Relaxed structures: WRh4Pt4

Films of WRh4Pt4 with (001) faces were cut to different thicknesses. Each has the bulk's composition, and bare surfaces. Indices refer to the conventional cell of the ordered crystal (I4/mmm). The in-plane lattice was held at the bulk's, and all atoms relaxed.

WRh4Pt4 (I4/mmm), relaxed in PBEsol (VASP):
{"group": "I4/mmm", "cell": {"a": 8.151, "c": 3.88}, "sites": [["Pt", "8h", 0.164, 0.164, 0.5], ["Rh", "8i", 0, 0.3316, 0], ["W", "2a", 0, 0, 0]]}

The (001) surface of WRh4Pt4 (I4/mmm), 3.9 Å film, relaxed in r2SCAN (VASP):
18
Lattice="8.2033 0 0 0 8.2033 0 0 0 14.9402" pbc="T T F"
Pt 1.463 1.463 6.293
Pt 6.741 1.463 6.293
Pt 1.463 6.741 6.293
Pt 6.741 6.741 6.293
Rh 4.102 1.615 6.661
Rh 1.615 4.102 6.661
Rh 6.588 4.102 6.661
Rh 4.102 6.588 6.661
W 4.102 4.102 7.086
W 0 0 7.854
Rh 2.487 0 8.279
Rh 5.717 0 8.279
Rh 0 2.487 8.279
Rh 0 5.717 8.279
Pt 2.639 2.639 8.647
Pt 5.564 2.639 8.647
Pt 2.639 5.564 8.647
Pt 5.564 5.564 8.647

The (001) surface of WRh4Pt4 (I4/mmm), 3.9 Å film, relaxed in PBEsol (VASP):
18
Lattice="8.151 0 0 0 8.151 0 0 0 14.9402" pbc="T T F"
Pt 1.44 1.44 6.351
Pt 6.711 1.44 6.351
Pt 1.44 6.711 6.351
Pt 6.711 6.711 6.351
Rh 4.075 1.555 6.647
Rh 1.555 4.075 6.647
Rh 6.596 4.075 6.647
Rh 4.075 6.596 6.647
W 4.075 4.075 7.004
W 0 0 7.936
Rh 2.521 0 8.293
Rh 5.63 0 8.293
Rh 0 2.521 8.293
Rh 0 5.63 8.293
Pt 2.635 2.635 8.589
Pt 5.516 2.635 8.589
Pt 2.635 5.516 8.589
Pt 5.516 5.516 8.589

The (001) surface of WRh4Pt4 (I4/mmm), 5.8 Å film, relaxed in r2SCAN (VASP):
27
Lattice="8.2033 0 0 0 8.2033 0 0 0 16.8804" pbc="T T F"
Pt 1.358 1.358 6.521
Pt 6.845 1.358 6.521
Rh 4.102 1.515 6.524
Rh 1.515 4.102 6.524
Rh 6.688 4.102 6.524
Rh 4.102 6.688 6.524
Pt 1.358 6.845 6.521
Pt 6.845 6.845 6.521
W 4.102 4.102 6.631
W 0 0 8.44
Rh 2.719 0 8.44
Rh 5.484 0 8.44
Rh 0 2.719 8.44
Pt 2.727 2.727 8.44
Pt 5.476 2.727 8.44
Rh 0 5.484 8.44
Pt 2.727 5.476 8.44
Pt 5.476 5.476 8.44
W 4.102 4.102 10.25
Pt 1.358 1.358 10.359
Pt 6.845 1.358 10.359
Rh 4.102 1.515 10.357
Rh 1.515 4.102 10.357
Rh 6.688 4.102 10.357
Rh 4.102 6.688 10.357
Pt 1.358 6.845 10.359
Pt 6.845 6.845 10.359

The (001) surface of WRh4Pt4 (I4/mmm), 5.8 Å film, relaxed in PBEsol (VASP):
27
Lattice="8.151 0 0 0 8.151 0 0 0 16.8804" pbc="T T F"
Pt 1.353 1.353 6.539
Pt 6.798 1.353 6.539
Pt 1.353 6.798 6.539
Pt 6.798 6.798 6.539
Rh 4.075 1.467 6.554
Rh 1.467 4.075 6.554
W 4.075 4.075 6.631
Rh 6.684 4.075 6.554
Rh 4.075 6.684 6.554
W 0 0 8.44
Rh 2.708 0 8.44
Rh 5.443 0 8.44
Rh 0 2.708 8.44
Pt 2.714 2.714 8.44
Pt 5.437 2.714 8.44
Rh 0 5.443 8.44
Pt 2.714 5.437 8.44
Pt 5.437 5.437 8.44
W 4.075 4.075 10.25
Pt 1.353 1.353 10.341
Pt 6.798 1.353 10.341
Rh 4.075 1.467 10.326
Rh 1.467 4.075 10.326
Rh 6.684 4.075 10.326
Rh 4.075 6.684 10.326
Pt 1.353 6.798 10.341
Pt 6.798 6.798 10.341

The (001) surface of WRh4Pt4 (I4/mmm), 7.8 Å film, relaxed in r2SCAN (VASP):
36
Lattice="8.2033 0 0 0 8.2033 0 0 0 18.8206" pbc="T T F"
Pt 1.378 1.378 6.496
Pt 6.826 1.378 6.496
Rh 4.102 1.564 6.515
Rh 1.564 4.102 6.515
Rh 6.639 4.102 6.515
Rh 4.102 6.639 6.515
Pt 1.378 6.826 6.496
Pt 6.826 6.826 6.496
W 4.102 4.102 6.647
W 0 0 8.273
Rh 2.736 0 8.423
Rh 5.468 0 8.423
Rh 0 2.736 8.423
Rh 0 5.468 8.423
Pt 2.754 2.754 8.492
Pt 5.449 2.754 8.492
Pt 2.754 5.449 8.492
Pt 5.449 5.449 8.492
Pt 1.348 1.348 10.328
Pt 6.856 1.348 10.328
Pt 1.348 6.856 10.328
Pt 6.856 6.856 10.328
Rh 4.102 1.366 10.398
Rh 1.366 4.102 10.398
Rh 6.837 4.102 10.398
Rh 4.102 6.837 10.398
W 4.102 4.102 10.548
W 0 0 12.174
Rh 2.538 0 12.306
Rh 5.666 0 12.306
Rh 0 2.538 12.306
Pt 2.724 2.724 12.325
Pt 5.479 2.724 12.325
Pt 2.724 5.479 12.325
Pt 5.479 5.479 12.325
Rh 0 5.666 12.306

The (001) surface of WRh4Pt4 (I4/mmm), 7.8 Å film, relaxed in PBEsol (VASP):
36
Lattice="8.151 0 0 0 8.151 0 0 0 18.8206" pbc="T T F"
Pt 1.368 1.368 6.517
Pt 6.783 1.368 6.517
Pt 1.368 6.783 6.517
Pt 6.783 6.783 6.517
Rh 4.075 1.509 6.551
Rh 1.509 4.075 6.551
Rh 6.642 4.075 6.551
Rh 4.075 6.642 6.551
W 4.075 4.075 6.652
W 0 0 8.302
Rh 2.717 0 8.427
Rh 5.434 0 8.427
Rh 0 2.717 8.427
Rh 0 5.434 8.427
Pt 2.735 2.735 8.488
Pt 5.416 2.735 8.488
Pt 2.735 5.416 8.488
Pt 5.416 5.416 8.488
Pt 1.34 1.34 10.333
Pt 6.811 1.34 10.333
Pt 1.34 6.811 10.333
Pt 6.811 6.811 10.333
Rh 4.075 1.358 10.394
Rh 1.358 4.075 10.394
Rh 6.793 4.075 10.394
Rh 4.075 6.793 10.394
W 4.075 4.075 10.518
W 0 0 12.168
Rh 2.566 0 12.27
Rh 5.585 0 12.27
Rh 0 2.566 12.27
Pt 2.708 2.708 12.304
Pt 5.443 2.708 12.304
Pt 2.708 5.443 12.304
Pt 5.443 5.443 12.304
Rh 0 5.585 12.27
